Relaxed crystal structures

Sr3Ga3N5 (C2/c), relaxed in r2SCAN:
{"group": "C2/c", "cell": {"a": 16.275, "b": 8.092, "c": 11.221, "beta": 111.41}, "sites": [["Sr", "4e", 0, 0.1515, 0.25], ["Sr", "4e", 0, 0.6585, 0.25], ["Sr", "8f", 0.1862, 0.4147, 0.3882], ["Sr", "8f", 0.2051, 0.1269, 0.8384], ["Ga", "8f", 0.0813, 0.0705, 0.9961], ["Ga", "8f", 0.0816, 0.4342, 0.0598], ["Ga", "8f", 0.1019, 0.2438, 0.5537], ["N", "8f", 0.0285, 0.3941, 0.415], ["N", "8f", 0.0488, 0.0703, 0.6255], ["N", "8f", 0.1382, 0.2765, -0.0098], ["N", "8f", 0.155, 0.1041, 0.4585], ["N", "8f", 0.1615, 0.4108, 0.6863]]}

InGa12Al3N16 (I-43m), relaxed in r2SCAN:
{"group": "I-43m", "cell": {"a": 9.008}, "sites": [["In", "2a", 0, 0, 0], ["Al", "6b", 0, 0.5, 0.5], ["Ga", "24g", 0.2532, 0.2532, 0.0004], ["N", "8c", 0.1355, 0.1355, 0.1355], ["N", "24g", 0.3794, 0.3794, 0.1231]]}
